Relaxed crystal structures

CaMg14VO16 (P4/mmm), relaxed in r2SCAN+U:
{"group": "P4/mmm", "cell": {"a": 8.511, "c": 4.276}, "sites": [["Ca", "1a", 0, 0, 0], ["Mg", "2f", 0, 0.5, 0], ["Mg", "4j", 0.2529, 0.2529, 0], ["Mg", "4m", 0.2559, 0, 0.5], ["Mg", "4o", 0.2497, 0.5, 0.5], ["V", "1c", 0.5, 0.5, 0], ["O", "1b", 0, 0, 0.5], ["O", "1d", 0.5, 0.5, 0.5], ["O", "2e", 0, 0.5, 0.5], ["O", "4k", 0.2504, 0.2504, 0.5], ["O", "4l", 0.2633, 0, 0], ["O", "4n", 0.2475, 0.5, 0]]}

MgV4O10 (P-1), relaxed in r2SCAN+U:
{"group": "P-1", "cell": {"a": 7.067, "b": 4.746, "c": 11.299, "alpha": 90.48, "beta": 90.13, "gamma": 91.71}, "sites": [["Mg", "2i", 0.1187, 0.8575, 0.2497], ["V", "2i", 0.8844, 0.3722, 0.0985], ["V", "2i", 0.3715, 0.4268, 0.1037], ["V", "2i", 0.8767, 0.3974, 0.3946], ["V", "2i", 0.3617, 0.4068, 0.4013], ["O", "2i", 0.9259, 0.0478, 0.1296], ["O", "2i", 0.3288, 0.0949, 0.1208], ["O", "2i", 0.9061, 0.0665, 0.373], ["O", "2i", 0.3133, 0.0776, 0.3723], ["O", "2i", 0.8744, 0.4342, 0.9273], ["O", "2i", 0.3758, 0.529, 0.9305], ["O", "2i", 0.8841, 0.4354, 0.5718], ["O", "2i", 0.3697, 0.518, 0.5707], ["O", "2i", 0.8937, 0.5408, 0.2527], ["O", "2i", 0.3581, 0.5696, 0.2466]]}

Sc4Cr2O9 (P-3c1), relaxed in r2SCAN+U:
{"group": "P-3c1", "cell": {"a": 5.212, "c": 14.069}, "sites": [["Sc", "4d", "1/3", "2/3", 0.0263], ["Sc", "4d", "1/3", "2/3", 0.3149], ["Cr", "4c", 0, 0, 0.1529], ["O", "6f", 0.2898, 0, 0.25], ["O", "12g", 0.0344, 0.353, 0.9152]]}

NbV3O8 (Pmma), relaxed in r2SCAN+U:
{"group": "Pmma", "cell": {"a": 6.396, "b": 6.018, "c": 6.556}, "sites": [["Nb", "2e", 0.25, 0, 0.2067], ["V", "2f", 0.25, 0.5, 0.2431], ["V", "4k", 0.25, 0.2566, 0.715], ["O", "4i", 0.0552, 0, 0.7467], ["O", "4j", 0.0561, 0.5, 0.745], ["O", "4k", 0.25, 0.2485, 0.4458], ["O", "4k", 0.25, 0.2501, 0.0382]]}
